Relaxed structures from a DFT study of these cases:
- an O vacancy with added F near the interface of amorphous Al2O3 on amorphous InGaZnO4
- an O vacancy near the interface of amorphous Al2O3 on amorphous InGaZnO4

They can include metastable forms and reference structures, such as a clean host or a free molecule. Learned potentials proposed many of the starting structures, and made any amorphous part.

A periodic cell (Al52FGa20In20O157Zn20, charge +1), relaxed in HSE06:
270
Lattice="11 0 0 0 11 0 0 0 25.6374" pbc="T T T"
O 7.485 9.27 0.163
O 0.149 9.892 0.205
Ga 8.523 3.552 0.324
In 2.525 3.974 0.576
O 5.647 7.235 0.629
Zn 3.468 0.607 0.699
Zn 6.48 10.712 0.805
O 8.895 5.218 1.01
Ga 5.629 5.361 1.026
In 9.315 9.005 1.021
In 10.919 6.107 1.095
In 3.548 7.582 1.058
O 1.388 7.721 1.067
O 5.907 3.312 1.267
O 3.78 5.449 1.256
O 3.298 9.853 1.622
O 0.414 0.85 1.732
O 2.989 2.219 1.71
O 9.238 2.543 1.673
Zn 0.139 2.792 1.701
Zn 1.405 9.699 1.796
O 0.906 4.486 2.161
O 5.684 0.264 2.442
O 9.643 7.431 2.456
O 8.738 10.453 2.492
Ga 5.842 2.099 2.586
O 6.339 5.621 2.834
Zn 8.378 5.724 2.871
Ga 10.294 0.233 3.057
O 4.264 7.723 3.075
Ga 2.85 2.005 3.513
O 0.354 9.67 3.466
Zn 8.896 2.816 3.557
In 4.187 9.872 3.552
O 1.067 6.694 3.676
O 7.205 1.998 3.794
O 4.615 2.649 3.894
Ga 10.714 7.913 3.908
Zn 5.002 4.67 3.964
Ga 1.34 4.866 3.966
O 9.274 4.553 4.228
In 7.349 10.88 4.181
O 2.857 0.356 4.26
O 1.561 2.998 4.313
Zn 2.878 7.09 4.266
In 5.996 7.335 4.287
O 10.107 1.389 4.476
O 5.972 9.384 4.47
O 3.206 5.145 4.557
O 7.865 6.915 5.029
Zn 1.508 10.118 5.034
O 2.914 8.805 5.141
Ga 5.69 2.419 5.532
O 6.181 4.209 5.503
O 8.719 10.062 5.534
Zn 0.148 2.939 5.69
O 10.601 8.089 5.698
O 0.862 4.92 5.892
In 8.243 5.021 5.938
O 6.563 0.898 5.96
O 5.014 6.824 6.115
In 2.787 4.087 6.416
In 9.76 0.532 6.491
O 4.127 2.361 6.593
In 8.643 8.224 6.578
Zn 0.273 6.557 6.718
O 0.795 10.733 6.738
In 3.854 8.299 6.935
O 9.737 2.599 7.023
Zn 2.757 0.936 7.06
O 1.507 2.543 7.18
O 4.152 10.393 7.29
Zn 5.638 5.411 7.384
O 9.39 6.31 7.367
O 1.716 7.707 7.617
In 6.365 10.824 7.683
O 7.429 4.438 7.77
O 7.053 8.824 7.823
Ga 0.813 9.321 7.942
O 3.997 4.516 8.039
O 8.43 0.435 8.153
In 8.083 2.566 8.499
Ga 4.401 2.72 8.571
O 10.119 9.064 8.649
O 6.076 1.902 8.658
In 0.247 3.02 8.8
Zn 8.552 5.516 9.002
O 4.191 8.334 9.029
O 3.325 1.171 9.095
Ga 3.88 10.233 9.184
O 5.919 6.117 9.278
O 1.973 9.775 9.362
O 10.953 1.11 9.567
O 9.445 3.798 9.621
Zn 2.249 7.606 9.582
In 6.288 8.144 9.644
O 5.685 10.397 9.803
O 1.678 3.891 10.001
In 9.355 10.93 9.981
Zn 1.666 0.533 10.123
Ga 9.976 7.905 10.14
O 8.322 7.052 10.228
Ga 4.686 5.294 10.347
O 4.51 3.434 10.388
O 0.478 6.927 10.381
Zn 6.136 1.267 10.56
O 8.088 1.513 10.591
O 3.209 6.428 10.767
Ga 2.86 3.021 11.202
O 9.725 9.374 11.3
In 1.188 5.322 11.57
O 2.192 1.402 11.716
In 9.223 2.853 11.703
O 5.897 8.485 11.95
O 3.392 9.357 11.862
O 5.436 5.935 12.021
Zn 7.54 6.259 11.955
Ga 4.221 7.517 11.98
O 5.241 1.228 12.244
O 10.993 3.649 12.24
O 8.133 4.511 12.392
Zn 5.005 10.338 12.377
O 2.824 4.261 12.528
O 10.132 1.096 12.8
Ga 0.958 1.254 13.056
Ga 9.796 8.943 13.089
O 8.305 7.746 13.232
Ga 2.304 9.124 13.347
Zn 4.346 4.906 13.423
O 0.558 8.296 13.398
O 3.277 7.362 13.53
O 0.561 5.616 13.592
Ga 5.909 2.053 13.7
Ga 6.687 8.44 13.741
O 7.756 2.172 13.787
O 1.547 10.746 13.945
O 5.871 3.86 14.029
Al 0.114 3.975 14.023
Al 7.771 4.028 14.043
O 6.242 10.18 14.075
O 1.055 2.507 14.343
Al 0.673 6.978 14.594
O 9.508 9.966 14.572
In 9.304 1.105 14.778
O 9.483 3.745 14.798
O 7.501 5.534 15.058
O 5.776 7.59 15.227
O 3.108 9.218 15.158
Al 3.626 7.49 15.34
O 5.318 1.459 15.397
O 4.127 5.701 15.379
O 10.231 7.261 15.545
O 1.964 6.764 15.73
Al 1.937 10.428 15.681
Al 6.192 10.94 15.662
Al 5.838 5.676 15.795
O 3.096 3.419 15.895
O 0.691 4.273 16.024
Al 8.689 6.509 15.989
Al 9.856 8.983 15.994
Al 1.458 2.523 16.088
Al 2.432 5.057 16.118
O 7.832 0.329 16.216
O 2.265 0.981 16.352
O 8.231 8.252 16.355
O 0.461 9.655 16.422
O 10.605 1.895 16.517
Al 4.618 2.765 16.45
Al 9.929 3.623 16.613
O 5.786 4.101 16.78
O 5.546 9.751 16.793
Al 6.544 8.227 16.888
O 9.045 5.182 17.123
O 8.165 2.836 17.174
O 6.711 6.386 17.349
O 3.957 7.641 17.343
Al 7.389 4.368 17.478
Al 7.909 1.2 17.747
Al 4.195 9.305 17.822
O 2.712 10.127 17.751
O 2.429 5.245 17.9
O 4.283 1.937 17.962
O 1.595 2.588 18.099
Al 0.978 9.558 18.137
Al 2.636 1.03 18.177
Al 2.775 6.861 18.434
O 10.427 3.603 18.476
O 6.49 0.604 18.648
Al 10.907 1.814 18.554
O 1.353 7.88 18.626
O 9.329 0.868 18.735
O 6.783 8.525 18.686
O 10.219 9.105 18.657
O 0.857 0.222 18.84
Al 1.274 4.249 18.835
Al 7.282 6.845 19.06
O 7.593 4.668 19.213
O 9.021 6.764 19.238
Al 9.502 4.974 19.283
Al 10.695 7.46 19.369
Al 5.079 1.513 19.494
O 0.263 5.66 19.533
O 4.587 9.354 19.61
Al 9.484 10.366 19.647
Al 6.394 10.022 19.761
O 3.359 0.81 19.918
O 3.586 6.658 20.017
O 6.065 6.363 20.297
O 0.479 1.989 20.42
O 2.22 4.135 20.438
O 5.853 2.929 20.476
O 7.992 10.221 20.476
Al 6.478 4.619 20.589
Al 0.922 0.258 20.72
Al 4.938 7.78 20.705
O 1.95 9.754 20.835
O 5.638 0.417 20.91
O 9.574 4.607 21.003
Al 3.677 10.338 20.975
O 10.896 7.631 21.101
O 10.371 10.495 21.112
Al 2.987 5.522 21.24
O 6.244 8.819 21.431
Al 1.356 2.994 21.498
Al 10.972 5.775 21.625
Al 6.559 1.763 21.765
Al 1.484 8.228 21.769
O 3.661 8.401 21.899
O 1.735 6.416 22.05
Al 7.592 9.711 22.112
O 8.149 2.45 22.245
O 7.056 4.868 22.268
O 4.305 4.819 22.355
O 0.955 0.479 22.54
O 2.654 2.363 22.535
Al 8.772 4.291 22.529
O 0.538 4.075 22.572
O 3.838 10.901 22.779
Al 10.54 10.304 22.88
O 7.136 0.238 23.05
O 9.743 5.972 22.982
O 9.003 9.104 22.985
O 5.46 2.167 23.148
Al 4.027 3.216 23.098
Al 2.415 0.774 23.341
O 0.67 8.893 23.289
Al 5.784 5.454 23.36
O 5.359 7.088 23.645
Al 4.142 8.388 23.572
Al 5.387 0.181 23.714
Al 9.428 7.513 23.662
Al 8.489 1.58 23.771
O 9.903 0.545 24.149
O 9.365 3.612 24.165
Al 0.14 3.902 24.265
F 7.783 7.164 24.29
O 5.408 9.451 24.259
O 2.836 8.215 24.705
O 3.914 3.225 24.825
O 6.117 4.635 24.874
O 2.075 0.447 24.987
Al 6.398 8.09 24.955
Al 1.024 8.437 25.017
O 7.487 2.202 25.108
Al 5.711 2.755 25.174
O 0.997 5.109 25.192
O 10.285 7.617 25.195
O 0.547 2.535 25.318
O 5.237 0.886 25.366
Al 0.354 0.722 25.488

A periodic cell (Al52FGa20In20O157Zn20, charge +1), relaxed in HSE06:
270
Lattice="11 0 0 0 11 0 0 0 25.6374" pbc="T T T"
O 7.61 9.476 0.181
O 0.303 9.943 0.207
Ga 8.325 3.782 0.304
In 2.592 3.972 0.474
O 5.728 7.209 0.647
Zn 6.98 0.251 0.696
Zn 3.577 0.57 0.691
In 9.432 9.077 1.025
Ga 5.695 5.313 1.085
O 8.992 5.351 1.081
In 3.593 7.544 1.077
O 1.427 7.741 1.146
O 5.842 3.244 1.156
O 3.846 5.429 1.242
In 10.97 6.15 1.156
O 3.071 2.242 1.63
O 9.098 2.7 1.598
Zn 0.005 2.913 1.617
O 3.364 9.819 1.571
O 0.403 0.978 1.715
Zn 1.486 9.708 1.846
O 0.942 4.495 2.172
O 5.815 0.311 2.307
O 8.797 10.596 2.416
O 9.675 7.554 2.503
Ga 5.816 2.133 2.564
O 6.382 5.572 2.857
Zn 8.449 5.823 2.944
Ga 10.358 0.31 3.061
O 4.302 7.709 3.074
Ga 2.847 2.047 3.43
Zn 8.864 2.879 3.514
O 0.4 9.747 3.477
In 4.274 9.89 3.472
O 1.071 6.728 3.7
O 7.18 2.064 3.794
O 4.606 2.677 3.879
Ga 10.756 7.991 3.945
Zn 5.005 4.691 4.002
Ga 1.358 4.886 3.968
O 2.889 0.356 4.08
In 7.383 10.931 4.12
O 9.317 4.567 4.257
Zn 2.888 7.127 4.271
In 6.021 7.346 4.292
O 1.63 3.02 4.353
O 6.039 9.402 4.386
O 10.11 1.467 4.459
O 3.216 5.191 4.566
O 7.903 6.912 4.986
Zn 1.609 10.203 5.028
O 2.974 8.852 5.113
Ga 5.687 2.417 5.517
O 6.179 4.212 5.527
O 8.755 10.085 5.469
Zn 0.13 2.985 5.678
O 10.628 8.135 5.735
O 6.556 0.884 5.921
O 0.864 4.936 5.885
In 8.254 5.018 5.952
O 5.053 6.86 6.118
In 2.785 4.066 6.392
In 9.769 0.558 6.462
O 4.123 2.343 6.588
In 8.653 8.249 6.557
Zn 0.28 6.568 6.719
O 0.822 10.762 6.719
In 3.864 8.321 6.929
O 9.722 2.616 7.01
Zn 2.724 0.966 7.137
O 1.484 2.562 7.191
O 4.143 10.418 7.292
Zn 5.639 5.424 7.388
O 9.391 6.33 7.357
O 1.734 7.727 7.604
In 6.367 10.836 7.66
O 7.431 4.455 7.778
O 7.059 8.832 7.794
Ga 0.823 9.338 7.92
O 3.999 4.518 8.007
O 8.441 0.435 8.122
In 8.088 2.57 8.484
O 6.086 1.902 8.641
Ga 4.421 2.739 8.56
O 10.136 9.08 8.649
In 0.251 3.035 8.829
Zn 8.558 5.529 9.003
O 4.197 8.351 9.021
O 3.336 1.192 9.13
Ga 3.887 10.248 9.185
O 5.92 6.137 9.278
O 1.977 9.796 9.352
O 10.972 1.112 9.569
O 9.431 3.797 9.613
Zn 2.265 7.63 9.575
In 6.296 8.162 9.638
O 5.704 10.398 9.774
In 9.374 10.921 9.95
O 1.699 3.914 9.998
Ga 9.993 7.917 10.144
Zn 1.669 0.523 10.18
O 8.335 7.068 10.22
O 4.537 3.452 10.371
Ga 4.707 5.312 10.369
O 0.501 6.949 10.389
Zn 6.142 1.248 10.55
O 8.095 1.487 10.575
O 3.223 6.452 10.765
Ga 2.885 3.031 11.178
O 9.753 9.386 11.305
In 1.244 5.362 11.582
O 2.187 1.442 11.746
In 9.18 2.843 11.701
O 3.378 9.382 11.876
O 5.449 5.95 12.029
Zn 7.543 6.267 11.96
Ga 4.226 7.537 11.993
O 5.89 8.504 11.951
O 5.276 1.228 12.246
O 10.936 3.734 12.156
O 8.129 4.516 12.405
Zn 4.995 10.347 12.426
O 2.86 4.278 12.497
O 10.154 1.167 12.832
Ga 0.978 1.315 13.116
Ga 9.793 8.92 13.093
O 8.294 7.745 13.206
Zn 4.362 4.911 13.436
O 0.548 8.272 13.434
Ga 2.28 9.129 13.354
O 3.269 7.362 13.527
Ga 5.944 2.051 13.709
O 0.635 5.591 13.663
O 7.796 2.202 13.822
Ga 6.686 8.435 13.759
Al 0.001 3.998 13.901
O 1.52 10.77 13.95
O 5.879 3.853 14.028
Al 7.767 4.065 14.07
O 6.247 10.182 14.081
O 1.026 2.649 14.357
O 9.481 9.926 14.575
Al 0.667 6.969 14.657
In 9.302 1.053 14.798
O 9.488 3.888 14.846
O 7.474 5.569 15.06
O 3.089 9.229 15.131
O 5.751 7.604 15.224
Al 3.649 7.508 15.336
O 5.321 1.449 15.388
O 4.136 5.698 15.361
O 10.209 7.222 15.595
Al 1.929 10.436 15.687
Al 6.19 10.928 15.677
Al 5.834 5.673 15.833
O 1.982 6.762 15.77
O 3.072 3.402 15.88
Al 9.825 8.958 16.021
Al 1.39 2.537 16.123
Al 2.494 5.055 16.135
Al 8.657 6.472 16.059
O 7.831 0.294 16.23
O 2.225 1.003 16.328
O 10.526 1.881 16.41
Al 4.595 2.746 16.437
O 0.707 4.269 16.425
O 8.201 8.226 16.376
O 0.442 9.655 16.399
Al 9.843 3.573 16.677
O 5.745 4.087 16.792
O 5.538 9.751 16.803
Al 6.514 8.208 16.926
O 8.081 2.8 17.218
O 8.934 5.137 17.219
O 3.967 7.678 17.294
O 6.648 6.38 17.373
Al 7.289 4.308 17.616
O 2.709 10.156 17.709
Al 7.911 1.152 17.771
Al 4.188 9.322 17.839
O 4.285 1.907 17.947
O 2.596 5.229 17.902
O 1.525 2.528 18.128
Al 0.961 9.565 18.108
Al 2.621 1.038 18.164
Al 2.748 6.896 18.339
O 10.283 3.479 18.537
Al 1.118 4.319 18.479
O 1.369 7.935 18.601
O 10.19 9.078 18.617
O 6.495 0.539 18.652
Al 10.894 1.792 18.732
O 6.737 8.488 18.713
O 9.329 0.818 18.764
O 0.85 0.178 18.877
O 0.103 5.737 18.922
Al 7.2 6.777 19.137
Al 9.446 5.024 19.218
O 7.456 4.714 19.333
Al 10.669 7.424 19.291
O 8.929 6.809 19.355
Al 5.112 1.492 19.477
O 4.558 9.347 19.628
Al 9.489 10.312 19.664
Al 6.388 9.969 19.767
O 3.326 0.855 19.913
O 3.481 6.768 19.949
O 1.861 4.253 20.298
O 5.959 6.378 20.352
O 0.449 1.88 20.522
O 5.976 2.79 20.461
O 7.992 10.17 20.498
Al 0.989 0.169 20.742
Al 4.867 7.764 20.729
Al 6.158 4.613 20.76
O 5.573 0.339 20.882
O 2.056 9.716 20.864
O 9.752 4.674 20.956
Al 2.969 5.45 20.991
O 0.07 7.462 21.034
Al 3.76 10.437 20.957
O 10.427 10.399 21.113
Al 1.342 3.016 21.437
O 6.208 8.77 21.468
O 4.386 4.569 21.631
Al 0.101 5.694 21.747
Al 1.688 8.112 21.701
Al 6.595 1.647 21.803
O 3.627 8.265 21.993
O 1.856 6.276 22.09
Al 7.587 9.628 22.119
O 8.254 2.339 22.237
O 7.19 4.858 22.3
Al 8.846 4.145 22.366
O 2.703 2.434 22.48
O 1.044 0.363 22.581
O 0.498 3.986 22.616
O 3.879 10.923 22.765
Al 4.15 3.349 22.895
Al 10.573 10.324 22.881
O 7.008 0.115 22.997
O 9.047 9.111 22.993
O 5.613 2.375 23.123
O 9.913 6.001 23.081
Al 2.496 0.855 23.317
O 0.587 8.699 23.282
Al 9.969 7.675 23.482
O 5.065 6.509 23.605
Al 4.157 7.961 23.617
Al 6.539 5.708 23.692
Al 5.372 10.868 23.726
Al 8.694 1.749 23.864
O 9.993 0.569 24.173
O 9.317 3.578 24.156
F 7.532 7.161 24.199
O 5.388 9.154 24.231
Al 0.109 3.981 24.299
O 4.08 3.491 24.658
O 2.839 8.115 24.743
O 2.171 0.584 24.98
Al 5.711 2.632 25.024
O 6.726 4.664 25.111
Al 1.088 8.422 25.086
O 5.218 0.817 25.224
O 7.512 1.99 25.174
O 1.021 5.162 25.209
O 10.321 7.676 25.237
Al 6.533 8.273 25.221
O 0.562 2.607 25.312
Al 0.461 0.785 25.495
